Relaxed surfaces of IrSb7Ba24B8O24 (P-3m1)

Miller indices refer to the conventional cell with roughly a = 11.0 Å, c = 14.4 Å. A slab's termination, or an adsorbate's site, needn't be the most stable one. Unless it was free, the lattice is the bulk crystal's, which may come from another functional.

A (10-11) slab (16 B, 48 Ba, 2 Ir, 48 O and 14 Sb atoms), relaxed in r2SCAN with the first 58 atoms held:
128
Lattice="11.149 0 0 5.5745 17.4139 0 0 0 31.933" pbc="T T F"
O 5.574 0.188 12.139
O 11.149 0.161 12.109
Ba 2.795 6.479 12.196
Ba 8.354 6.479 12.196
B 5.574 16.797 13.264
B 11.149 16.823 13.285
Ba 8.48 14.161 13.523
Ba 13.818 14.161 13.523
O 6.781 16.417 13.848
O 15.517 16.417 13.848
O 9.948 16.425 13.862
O 12.35 16.425 13.862
Sb 2.787 3.353 13.976
Sb 8.362 3.353 13.976
Sb 5.574 12.06 13.976
Ir 11.149 12.06 13.976
O 4.368 7.704 14.104
O 6.781 7.704 14.104
O 9.948 7.696 14.089
O 12.35 7.696 14.089
Ba 8.48 9.96 14.428
Ba 13.818 9.96 14.428
B 5.574 7.324 14.687
B 11.149 7.298 14.666
Ba 2.779 0.228 15.755
Ba 8.37 0.228 15.755
O 5.574 6.546 15.842
O 11.149 6.519 15.813
Ba 11.149 15.015 15.944
Ba 5.574 15.054 15.935
Ba 2.812 6.414 15.998
Ba 8.337 6.414 15.998
O 8.371 14.911 16.135
O 13.927 14.911 16.135
Ba 5.574 3.81 16.203
Ba 11.149 3.801 16.208
B 8.365 14.149 17.299
B 13.933 14.149 17.299
Ba 11.149 11.598 17.371
Ba 5.574 11.575 17.519
O 7.164 13.775 17.883
O 9.572 13.757 17.867
O 12.726 13.757 17.867
O 15.134 13.775 17.883
Sb 5.574 0.677 17.993
Sb 11.149 0.677 17.993
Sb 8.362 9.384 17.993
Sb 13.936 9.384 17.993
O 3.998 5.01 18.12
O 7.151 5.01 18.12
O 9.559 4.992 18.104
O 12.739 4.992 18.104
Ba 11.149 7.193 18.467
Ba 5.574 7.17 18.616
B 2.79 4.619 18.688
B 8.359 4.619 18.688
Ba 5.574 14.966 19.779
Ba 11.149 14.957 19.784
O 2.779 2.694 7.969
O 8.37 2.694 7.969
Ba 5.574 3.2 8.131
Ba 11.149 3.231 8.149
Ba 5.574 8.924 8.477
Ba 11.149 9.02 8.479
B 2.783 2.052 9.163
B 8.366 2.052 9.163
Ba 5.574 16.867 9.563
Ba 11.149 16.86 9.563
O 1.566 1.715 9.808
O 4.002 1.705 9.798
O 7.147 1.705 9.798
O 9.583 1.715 9.808
Sb 5.574 6.044 10.027
Sb 11.149 6.113 10.038
O 4.004 10.144 9.967
O 7.145 10.144 9.967
O 9.589 10.191 10.005
O 12.709 10.191 10.005
Sb 8.378 14.691 10.025
Sb 13.92 14.691 10.025
Ba 5.574 12.484 10.378
B 8.363 9.882 10.588
B 13.935 9.882 10.588
Ba 11.149 12.493 10.631
Ba 5.574 2.903 11.797
Ba 11.149 2.91 11.801
O 8.362 9.265 11.839
O 13.936 9.265 11.839
Ba 2.78 0.303 11.942
Ba 8.369 0.303 11.942
Ba 5.574 9.073 12.112
Ba 11.149 9.141 12.115
O 2.787 3.858 19.856
O 8.362 3.858 19.856
Ba 8.383 12.376 19.889
Ba 13.915 12.376 19.889
Ba 5.574 3.728 20.002
Ba 11.149 3.741 20.125
O 11.149 12.193 20.119
Ba 2.778 1.146 20.196
Ba 8.371 1.146 20.196
O 5.574 12.197 20.18
B 5.574 11.538 21.404
B 11.149 11.547 21.354
Ba 8.298 8.915 21.537
Ba 14 8.915 21.537
Ir 5.574 6.453 21.567
Sb 11.149 6.781 22.044
O 4.354 11.219 22.004
O 6.795 11.219 22.004
O 9.925 11.256 21.96
O 12.373 11.256 21.96
Sb 8.365 15.384 21.973
Sb 13.933 15.384 21.973
O 1.219 2.322 22.16
O 9.93 2.322 22.16
O 4.358 2.37 22.194
O 6.791 2.37 22.194
Ba 3.036 4.738 22.311
Ba 8.113 4.738 22.311
B 5.574 2.038 22.843
B 11.149 2.003 22.808
Ba 8.389 12.477 23.487
Ba 13.909 12.477 23.487
Ba 2.755 0.902 23.851
Ba 8.394 0.902 23.851
O 11.149 1.384 24.018
O 5.574 1.429 24.051

A (01-12) slab (16 B, 48 Ba, 2 Ir, 48 O and 14 Sb atoms), relaxed in r2SCAN with the first 49 atoms held:
128
Lattice="11.149 0 0 0 24.1437 0 0 0 27.3539" pbc="T T F"
Ba 0 10.464 11.914
Ba 5.574 10.46 11.905
O 2.796 14.105 12.063
O 8.353 14.105 12.063
Sb 2.787 8.211 12.236
Sb 8.362 8.211 12.236
Ba 0 14.297 12.217
Ba 5.574 14.29 12.178
Sb 2.787 20.282 12.236
Sb 8.362 20.282 12.236
Ba 0 2.131 12.295
Ba 5.574 2.124 12.255
O 2.778 2.316 12.409
O 8.371 2.316 12.409
Ba 0 5.962 12.568
Ba 5.574 5.957 12.559
Ba 2.669 23.81 13.012
Ba 8.48 23.81 13.012
B 2.784 3.435 13.236
B 8.365 3.435 13.236
O 3.985 3.997 13.641
O 7.164 3.997 13.641
O 1.577 3.98 13.658
O 9.572 3.98 13.658
O 1.206 16.305 13.696
O 4.373 16.29 13.703
O 6.776 16.29 13.703
O 9.943 16.305 13.696
B 5.574 16.844 14.132
B 0 16.866 14.107
Ba 5.574 20.633 14.45
Ba 0 20.78 14.482
Ba 2.779 14.332 14.811
Ba 8.37 14.332 14.811
O 0 17.976 14.949
O 5.574 17.945 14.974
Ir 0 0 15.134
Sb 5.574 0 15.134
Sb 0 12.072 15.134
Sb 5.574 12.072 15.134
Ba 2.762 18.124 15.089
Ba 8.387 18.124 15.089
Ba 2.762 6.02 15.179
Ba 8.387 6.02 15.179
O 0 6.168 15.319
O 5.574 6.199 15.294
Ba 2.779 9.812 15.457
Ba 8.37 9.812 15.457
Ba 0 3.364 15.787
O 1.212 8.498 8.339
O 9.937 8.498 8.339
O 4.367 8.563 8.337
O 6.782 8.563 8.337
B 0 9.092 8.534
B 5.574 9.177 8.493
Ba 2.821 6.602 8.753
Ba 8.328 6.602 8.753
Ba 0 13.032 8.776
Ba 5.574 13.123 8.808
O 5.574 10.559 8.909
O 0 10.448 9.019
Ba 2.774 10.284 9.271
Ba 8.375 10.284 9.271
Sb 0 16.43 9.298
Sb 5.574 4.182 9.415
Sb 0 4.161 9.498
Ba 2.895 22.444 9.524
Ba 8.254 22.444 9.524
O 5.574 22.518 9.502
O 0 22.318 9.603
Ba 2.8 2.25 9.745
Ba 8.349 2.25 9.745
Ir 5.574 16.561 9.937
Ba 5.574 19.14 10.143
Ba 0 19.73 10.241
B 0 23.491 10.347
B 5.574 23.607 10.353
O 1.58 12.52 10.718
O 9.569 12.52 10.718
O 3.975 12.558 10.651
O 7.174 12.558 10.651
O 1.211 24.082 10.727
O 9.938 24.082 10.727
O 4.359 0.019 10.777
O 6.79 0.019 10.777
B 2.778 13.065 11.157
B 8.371 13.065 11.157
Ba 2.843 16.67 11.409
Ba 8.306 16.67 11.409
Ba 5.574 3.593 15.953
B 0 7.21 16.22
B 5.574 7.232 16.209
O 1.576 20.361 16.649
O 9.573 20.361 16.649
O 1.198 7.751 16.682
O 4.374 7.757 16.68
O 6.775 7.757 16.68
O 9.951 7.751 16.682
O 4.004 20.35 16.684
O 7.145 20.35 16.684
Ba 2.567 0.556 16.876
Ba 8.582 0.556 16.876
B 2.791 20.946 17.02
B 8.358 20.946 17.02
Ba 0 18.031 17.641
Ba 5.574 18.018 17.637
O 2.78 22.145 17.73
O 8.369 22.145 17.73
Ba 0 22.084 17.817
Sb 2.712 3.778 17.922
Sb 8.437 3.778 17.922
Sb 2.779 16.103 17.927
Sb 8.37 16.103 17.927
Ba 5.574 22.055 17.913
Ba 0 10.006 18.101
Ba 5.574 10.004 18.097
O 2.787 9.805 18.363
O 8.362 9.805 18.363
Ba 2.782 7.208 18.599
Ba 8.367 7.208 18.599
Ba 5.574 13.692 18.649
Ba 0 13.694 18.657
B 2.787 11.163 18.841
B 8.362 11.163 18.841
O 1.577 11.762 19.035
O 3.998 11.763 19.03
O 7.151 11.763 19.03
O 9.572 11.762 19.035

A (0001) slab (8 B, 24 Ba, 1 Ir, 24 O and 7 Sb atoms), relaxed in r2SCAN with the first 28 atoms held:
64
Lattice="11.149 0 0 -5.5745 9.6553 0 0 0 28.2542" pbc="T T F"
Ba 0 0 13.211
O 2.778 0.217 13.191
O 8.371 0.217 13.191
B 2.784 1.608 13.181
B 8.365 1.608 13.181
O 1.577 2.298 13.191
O 3.985 2.301 13.168
O 7.164 2.301 13.168
O 9.572 2.298 13.191
Ba -2.762 4.842 13.183
Ba 2.762 4.842 13.183
O 0 5.044 13.206
O 5.574 5.054 13.168
B 0 6.437 13.214
B 5.574 6.44 13.181
O -1.206 7.133 13.206
O 1.206 7.133 13.206
O 4.373 7.141 13.191
O 6.776 7.141 13.191
Ba 0 9.626 13.183
Ba 5.574 3.218 15.2
Ba 0 3.082 15.264
Ba -2.905 8.114 15.264
Ba 2.905 8.114 15.264
Ir 0 0 16.761
Sb 5.574 0 16.761
Sb -2.787 4.828 16.761
Sb 2.787 4.828 16.761
Ba 2.775 1.602 8.039
Ba 8.374 1.602 8.039
Ba 0 6.437 8.016
Ba 5.574 6.451 8.039
Sb -2.785 4.829 9.338
Sb 2.785 4.829 9.338
Sb 0 9.653 9.338
Sb 0 0 9.399
Ba 0 3.229 11.248
Ba 5.574 3.218 11.232
Ba -2.778 8.041 11.248
Ba 2.778 8.041 11.248
Ba 2.688 1.552 18.513
Ba 8.461 1.552 18.513
Ba 5.574 6.551 18.513
Ba 0 6.437 18.563
O 4.378 2.528 20.134
O 6.771 2.528 20.134
B 5.574 3.218 20.111
O 5.574 4.6 20.134
O -1.192 2.502 20.314
O 1.192 2.502 20.314
B 0 3.201 20.293
O 0 4.578 20.274
O -4.003 7.372 20.314
O -1.61 7.367 20.274
O 1.61 7.367 20.274
O 4.003 7.372 20.314
B -2.803 8.055 20.293
B 2.803 8.055 20.293
O -2.811 9.437 20.314
O 2.811 9.437 20.314
Ba 5.574 0.032 20.603
Ba 2.815 4.812 20.603
Ba 8.334 4.812 20.603
Ba 0 0 20.8

A (11-22) slab (24 B, 72 Ba, 3 Ir, 72 O and 21 Sb atoms), relaxed in r2SCAN with the first 78 atoms held:
192
Lattice="18.2844 0 0 0 19.3106 0 0 0 28.8442" pbc="T T F"
O 15.277 2.298 12.042
Ba 12.673 3.082 12.029
O 15.304 11.956 12.047
Ba 3.624 6.428 12.1
O 6.22 7.358 12.108
Ba 12.723 12.874 12.067
Ba 3.62 16.092 12.098
O 6.209 17.01 12.083
Ba 8.672 1.541 12.318
O 15.039 7.133 12.327
Ba 17.644 8.042 12.346
O 15.048 16.796 12.34
Ba 17.654 17.697 12.334
O 6.005 2.522 12.411
O 5.991 12.17 12.405
Ba 8.528 11.196 12.505
Ba 14.3 0 13.28
Sb 0.645 4.828 13.325
Sb 9.787 4.828 13.325
O 14.303 5.044 13.283
B 14.298 6.437 13.278
Ba 14.322 9.626 13.297
O 5.239 14.257 13.343
Sb 0.645 14.483 13.325
Sb 9.787 14.483 13.325
O 14.334 14.709 13.307
B 14.324 16.095 13.299
Ba 5.252 0.029 13.353
B 5.276 3.218 13.371
O 5.27 4.611 13.367
Ba 5.274 9.655 13.369
B 5.249 12.871 13.351
Ba 11.045 17.77 14.144
O 13.568 7.133 14.239
O 13.583 16.796 14.244
Ba 1.929 1.614 14.303
O 4.535 2.522 14.323
Ba 10.902 8.114 14.331
Ba 1.92 11.269 14.316
O 4.526 12.17 14.31
O 13.354 2.298 14.542
Ba 15.949 3.228 14.549
Ba 6.9 6.573 14.621
O 4.297 7.358 14.607
O 13.365 11.956 14.567
Ba 15.953 12.874 14.552
Ba 6.85 16.092 14.582
O 4.27 17.01 14.603
Sb 8.087 0 15.534
Sb 17.229 0 15.534
O 12.621 0.217 15.494
B 12.626 1.608 15.506
Ba 3.567 4.813 15.542
Ba 12.637 4.842 15.486
Ir 8.087 9.655 15.534
Sb 17.229 9.655 15.534
O 12.61 9.872 15.508
B 12.623 11.263 15.51
Ba 12.607 14.497 15.526
B 3.552 8.048 15.558
O 3.564 9.438 15.559
Ba 3.537 14.469 15.582
B 3.548 17.703 15.562
O 3.553 19.094 15.574
Ba 9.274 12.737 16.447
O 11.905 2.301 16.465
Ba 9.324 3.218 16.485
Ba 0.221 6.437 16.516
O 2.809 7.355 16.501
O 11.878 11.953 16.461
Ba 0.225 16.083 16.519
O 2.82 17.013 16.526
Ba 5.273 11.196 16.737
O 11.64 16.789 16.745
O 11.649 7.141 16.758
Ba 14.255 8.042 16.752
O 2.606 12.177 16.829
Ba 14.245 17.697 16.765
O 18.133 7.579 7.876
O 8.99 11.721 7.909
O 18.106 17.247 7.874
Ba 11.367 12.268 8.02
O 9.465 2.161 8.134
Ba 2.24 7.029 8.055
Ba 2.212 16.732 8.069
Ba 11.86 1.975 8.271
Ba 17.519 0.164 8.928
B 17.733 6.795 8.943
Ba 17.561 9.809 8.947
B 17.674 16.487 8.947
Sb 4.145 4.599 9.045
Sb 13.262 4.828 8.986
Ba 8.424 9.495 8.994
B 8.615 12.495 8.993
Sb 13.253 14.752 8.965
B 8.751 2.911 9.055
Sb 4.125 14.283 9.052
O 0.075 5.61 9.23
O 9.246 13.69 9.247
Ba 8.808 19.178 9.158
O 8.957 4.226 9.311
O 0.004 15.299 9.266
O 7.817 2.196 9.837
O 16.784 7.333 9.815
O 16.715 17.045 9.794
Ba 14.275 7.931 9.927
O 7.7 11.96 9.894
Ba 5.285 1.601 9.976
Ba 5.177 11.288 10
Ba 14.152 17.764 10.037
Ba 10.275 6.135 10.11
Ba 1.136 3.472 10.164
Ba 1.091 13.161 10.162
Ba 10.267 15.791 10.169
O 16.985 2.332 10.344
O 16.958 11.995 10.3
O 7.886 7.333 10.374
O 7.929 16.965 10.392
Sb 11.393 9.763 10.831
Sb 2.253 19.205 10.799
Ir 11.486 0.173 10.869
Ba 16.06 4.786 10.918
Sb 2.247 9.552 10.854
Ba 6.943 14.482 10.929
Ba 16.038 14.497 10.868
Ba 6.93 4.843 10.964
O 16.01 9.906 11.028
O 16.013 0.254 11.053
O 6.95 9.411 11.134
B 16.096 11.299 11.129
O 7.027 19.053 11.137
B 16.102 1.644 11.152
B 7.027 8.015 11.206
B 7.053 17.661 11.206
O 2.513 2.476 16.744
Ba 5.134 1.532 16.809
B 10.832 16.123 17.64
B 1.758 3.144 17.69
B 10.84 6.475 17.666
B 1.794 12.843 17.722
O 10.916 14.728 17.723
O 1.827 4.536 17.773
O 10.928 5.087 17.778
O 1.859 14.239 17.796
Ba 10.936 9.643 17.91
Ba 10.883 19.263 17.949
Ba 1.92 0.019 17.98
Sb 6.433 4.705 17.958
Sb 15.623 4.92 18.042
Ba 1.85 9.681 17.953
Sb 6.473 14.354 18.053
Sb 15.669 14.592 18.069
Ba 7.611 8.403 18.287
O 9.952 7.171 18.463
O 9.971 16.805 18.48
O 0.955 2.449 18.582
O 0.925 12.154 18.554
Ba 7.482 17.937 18.596
Ba 16.776 1.313 18.697
Ba 16.783 11 18.704
Ba 12.709 12.863 18.848
Ba 12.645 3.187 18.87
Ba 3.581 6.433 18.91
Ba 3.719 16.335 18.92
O 10.124 2.519 19.048
O 1.07 7.119 19.033
O 10.217 12.195 18.953
O 1.188 16.832 19.114
Ir 4.86 19.101 19.218
O 8.599 10.502 19.458
O 8.595 0.733 19.589
O 17.802 8.855 19.643
O 17.869 18.537 19.67
Sb 13.739 0.172 19.81
Sb 4.675 9.41 19.766
Sb 13.717 9.843 19.786
B 9.268 11.648 19.812
B 9.143 1.966 19.873
Ba 0.301 4.658 19.886
Ba 9.283 4.99 19.877
B 0.138 7.663 19.917
Ba 0.435 14.344 19.935
Ba 9.458 14.647 19.857
B 0.212 17.353 19.966
Ba 6.313 1.85 20.587
Ba 15.636 7.415 20.797
Ba 6.534 11.826 20.804
Ba 15.68 17.061 20.797
O 8.623 2.747 20.887
O 8.914 12.381 20.928
O 18.024 6.879 20.987
O 18.084 16.566 21.025

A (01-11) slab (16 B, 48 Ba, 2 Ir, 48 O and 14 Sb atoms), relaxed in r2SCAN with the first 55 atoms held:
128
Lattice="11.149 0 0 -5.5745 17.4139 0 0 0 31.9372" pbc="T T F"
O 0 11.146 12.226
O 5.574 11.108 12.24
B 0 11.904 13.387
B 5.574 11.874 13.403
Ba -2.795 14.498 13.583
Ba 2.795 14.498 13.583
Sb 2.787 8.03 14.03
Sb 8.362 8.03 14.03
O -1.201 12.283 13.976
O 1.201 12.283 13.976
O 4.368 12.267 13.978
O 6.781 12.267 13.978
Sb 0 16.737 14.03
Sb 5.574 16.737 14.03
O -1.206 3.794 14.082
O 1.206 3.794 14.082
O 4.373 3.777 14.084
O 6.776 3.777 14.084
Ba 2.779 1.562 14.478
Ba 8.37 1.562 14.478
B 0 4.186 14.658
B 5.574 4.157 14.674
O 5.574 4.914 15.834
O 0 4.952 15.821
Ba -2.669 11.099 15.935
Ba 2.669 11.099 15.935
Ba 2.762 5.045 16.002
Ba 8.387 5.045 16.002
Ba 5.574 13.668 16.04
Ba 0 13.661 16.08
Ba 5.574 7.624 16.235
O -2.778 13.798 16.249
O 2.778 13.798 16.249
Ba 0 7.752 16.313
B -2.784 14.578 17.401
B 2.784 14.578 17.401
Ba 0 17.183 17.612
Ba 5.574 17.181 17.602
Sb 2.787 2 18.048
Sb 8.362 2 18.048
Ir 0 10.707 18.048
Sb 5.574 10.707 18.048
O -3.985 14.973 17.97
O -1.577 14.951 17.981
O 1.577 14.951 17.981
O 3.985 14.973 17.97
O 3.985 6.441 18.126
O 7.164 6.441 18.126
O -1.577 6.463 18.115
O 1.577 6.463 18.115
Ba 0 4.231 18.484
Ba 5.574 4.232 18.494
B 2.784 6.836 18.695
B 8.365 6.836 18.695
Ba 0 13.662 19.783
Ba -0.148 8.278 8.145
O -2.746 8.625 8.13
Ba 2.966 5.743 8.315
Ba 5.899 7.977 8.313
O 2.823 8.211 8.25
Ba 0.013 2.275 8.391
Ba 5.619 2.754 8.573
B 2.825 9.132 9.291
B -2.745 9.303 9.325
Ba 5.569 11.889 9.666
Ba 0.02 11.975 9.698
O 1.603 9.599 9.79
O 4.043 9.556 9.828
Sb -0.025 5.328 9.918
O -1.529 9.668 9.909
O 1.585 1.25 9.993
O 9.591 1.234 10.005
O 4.037 1.323 9.983
O 7.144 1.309 9.985
Ir 5.241 5.39 10.032
O 7.188 9.585 9.957
Sb -2.786 14.024 10.045
Sb 2.807 14.042 10.053
Ba -0.006 16.367 10.328
Ba 5.591 16.281 10.478
B 2.807 1.587 10.575
B 8.37 1.59 10.573
O 2.794 2.249 11.805
O 8.371 2.303 11.774
Ba 5.528 8.415 11.905
Ba 0.015 8.457 11.894
Ba 0.008 2.346 12.101
Ba 5.566 2.274 12.137
Ba 8.274 4.95 12.144
Ba -2.799 11.038 12.092
Ba 2.802 11.044 12.059
Ba 2.875 4.943 12.218
O 2.78 7.597 19.857
O 8.369 7.605 19.854
Ba 0 7.763 20.038
Ba 5.524 13.829 19.961
Ba -2.776 16.363 19.968
Ba 5.567 7.782 20.078
Ba -2.646 10.32 20.139
Ba 2.615 10.298 20.105
O -0.075 16.482 20.197
O 5.647 16.486 20.22
Ba 2.755 16.391 20.335
B -5.512 17.346 21.338
B -0.069 17.341 21.314
Ba 2.778 2.435 21.634
O 6.668 0.506 21.706
O 10.047 0.503 21.726
Ba 8.361 2.365 21.845
Sb 2.705 13.246 21.94
O 1.298 0.146 21.983
O 4.273 0.149 21.961
Sb 0.027 4.824 21.97
Sb 5.537 4.787 22.016
Sb -2.745 13.368 22.004
O -1.222 9.14 22.135
O 1.205 9.124 22.146
O 4.364 9.107 22.172
O 6.803 9.128 22.151
Ba 2.787 6.892 22.444
Ba 8.356 6.875 22.415
B -0.008 9.433 22.812
B 5.584 9.446 22.807
Ba -2.766 16.351 23.541
Ba -2.807 10.545 23.888
Ba 2.81 10.533 23.89
O -0.015 9.986 24.043
O 5.594 10.049 24.02

A (10-13) slab (24 B, 72 Ba, 3 Ir, 72 O and 21 Sb atoms), relaxed in r2SCAN with the first 71 atoms held:
192
Lattice="11.149 0 0 5.5745 32.3889 0 0 0 28.3791" pbc="T T F"
Ba 11.149 8.073 11.724
O 2.778 7.887 11.839
O 8.371 7.887 11.839
Ba 8.337 24.333 11.824
Ba 13.961 24.333 11.824
Ba 8.48 28.19 12.22
Ba 13.818 28.19 12.22
B 2.784 6.649 12.471
B 8.365 6.649 12.471
O 1.577 6.027 12.77
O 3.985 6.035 12.792
O 7.164 6.035 12.792
O 9.572 6.027 12.77
Ba 2.795 10.447 12.863
Ba 8.354 10.447 12.863
Sb 2.787 14.044 12.87
Sb 8.362 14.044 12.87
Ba 8.37 17.641 12.876
Ba 13.928 17.641 12.876
O 9.559 22.053 12.947
O 12.739 22.053 12.947
Sb 5.574 30.238 12.87
Ir 11.149 30.238 12.87
O 3.998 22.061 12.97
O 7.151 22.061 12.97
B 8.359 21.439 13.269
B 13.939 21.439 13.269
Ba 8.48 32.287 13.519
Ba 13.818 32.287 13.519
Ba 2.762 3.755 13.916
Ba 8.387 3.755 13.916
O 8.353 20.2 13.901
O 13.945 20.2 13.901
O 5.574 3.572 14.024
O 11.149 3.564 13.985
Ba 5.574 20.015 14.015
Ba 11.149 19.977 14.003
Ba 11.149 23.784 14.354
Ba 5.574 23.69 14.472
B 5.574 2.327 14.633
B 11.149 2.315 14.602
O 1.206 1.695 14.92
O 4.373 1.695 14.937
O 6.776 1.695 14.937
O 9.943 1.695 14.92
Ba 5.574 6.128 15.03
Ba 11.149 6.117 15.03
Sb 5.574 9.726 15.03
Sb 11.149 9.726 15.03
Ba 5.574 13.325 15.03
Ba 11.149 13.335 15.03
Sb 8.362 25.921 15.03
Sb 13.936 25.921 15.03
O 4.373 17.758 15.123
O 6.776 17.758 15.123
O 9.943 17.757 15.139
O 12.355 17.757 15.139
B 5.574 17.126 15.427
B 11.149 17.138 15.458
Ba 11.149 28.152 15.588
Ba 5.574 28.058 15.705
O 5.574 15.881 16.035
Ba 11.149 31.827 16.044
Ba 2.762 15.698 16.144
Ba 8.387 15.698 16.144
O 11.149 15.889 16.074
Ba 5.574 31.865 16.056
O 8.371 31.642 16.159
O 13.927 31.642 16.159
Ba 8.244 19.555 16.54
Ba 14.054 19.555 16.54
O 2.929 16.92 7.449
O 8.22 16.92 7.449
B 3.2 15.886 8.09
B 7.949 15.886 8.09
Ba 2.432 4.683 8.23
Ba 8.717 4.683 8.23
Sb 5.574 6.505 8.524
Ba 8.365 19.29 8.639
Ba 13.933 19.29 8.639
O 3.449 14.813 8.73
O 7.7 14.813 8.73
Sb 8.37 22.741 8.695
Sb 13.928 22.741 8.695
Ba 8.399 26.119 8.696
Ba 13.899 26.119 8.696
Ir 11.149 6.305 8.983
O 7.141 30.641 8.969
O 15.157 30.641 8.969
O 9.555 30.72 9.088
O 12.743 30.72 9.088
B 8.359 30.057 9.153
B 13.939 30.057 9.153
Ba 2.724 8.468 9.29
Ba 8.425 8.468 9.29
O 8.393 28.668 9.478
O 13.905 28.668 9.478
Ba 5.574 0.136 9.625
Ba 5.574 28.701 9.638
Ba 2.854 12.416 9.668
Ba 8.295 12.416 9.668
Ba 11.149 0.012 9.761
O 11.149 12.387 9.831
O 5.574 12.29 9.854
Ba 11.149 28.859 9.872
B 11.149 11.067 10.244
B 5.574 10.985 10.297
O 9.942 10.387 10.447
O 12.356 10.387 10.447
O 4.359 10.325 10.52
O 6.79 10.325 10.52
Sb 2.77 2.329 10.597
Sb 8.379 2.329 10.597
Ba 5.574 14.957 10.586
Ba 11.149 22.047 10.627
Ba 5.574 22.057 10.64
Sb 11.149 18.316 10.711
Sb 5.574 18.374 10.692
O 6.776 26.356 10.684
O 9.953 26.376 10.742
O 12.345 26.376 10.742
O 15.522 26.356 10.684
Ba 11.149 14.862 10.864
B 5.574 25.755 11.066
B 11.149 25.763 11.104
Ba 5.574 4.249 11.375
Ba 11.149 4.302 11.366
Ba 5.574 8.055 11.767
O 5.574 24.587 11.798
O 11.149 24.584 11.815
Ir 5.574 21.508 16.768
B 8.368 30.451 16.872
B 13.93 30.451 16.872
Ba 2.8 9.038 17.101
Ba 8.349 9.038 17.101
O 9.568 29.832 17.223
O 12.73 29.832 17.223
Ba 2.777 1.713 17.282
Ba 8.372 1.713 17.282
Sb 2.789 5.41 17.284
Sb 8.36 5.41 17.284
O 4.003 13.415 17.305
O 7.146 13.415 17.305
O 9.577 13.398 17.286
O 12.721 13.398 17.286
O 7.176 29.848 17.252
O 15.122 29.848 17.252
Sb 11.149 21.61 17.436
B 2.793 12.758 17.532
B 8.356 12.758 17.532
O 2.792 11.466 18.01
O 8.357 11.466 18.01
Ba 7.851 23.41 18.074
Ba 14.447 23.41 18.074
Ba 8.39 27.326 18.192
Ba 13.908 27.326 18.192
Ba 11.149 11.215 18.359
Ba 5.574 11.268 18.384
O 5.574 27.516 18.442
O 11.149 27.446 18.509
Ba 11.149 15.205 18.637
Ba 5.574 15.409 18.637
B 5.574 26.211 18.944
B 11.149 26.139 18.985
Ba 5.574 4.498 19.138
Ba 11.149 4.505 19.148
Sb 5.574 1.045 19.207
O 4.386 8.871 19.239
O 6.763 8.871 19.239
O 9.961 8.864 19.23
O 12.337 8.864 19.23
O 9.956 25.48 19.249
O 12.342 25.48 19.249
O 6.764 25.573 19.212
O 15.534 25.573 19.212
Ba 5.574 30.098 19.23
Ba 11.149 30.073 19.223
Sb 11.149 1.084 19.26
Sb 8.401 17.312 19.296
Sb 13.897 17.312 19.296
B 5.574 8.228 19.541
B 11.149 8.223 19.539
Ba 5.574 20.582 19.755
Ba 11.149 19.148 19.909
O 5.574 6.99 20.188
O 11.149 6.995 20.199
O 3.978 22.476 20.216
O 7.171 22.476 20.216
Ba 11.149 23.559 20.205
Ba 2.789 7.301 20.386
Ba 8.36 7.301 20.386
Ba 5.574 24.027 21.105
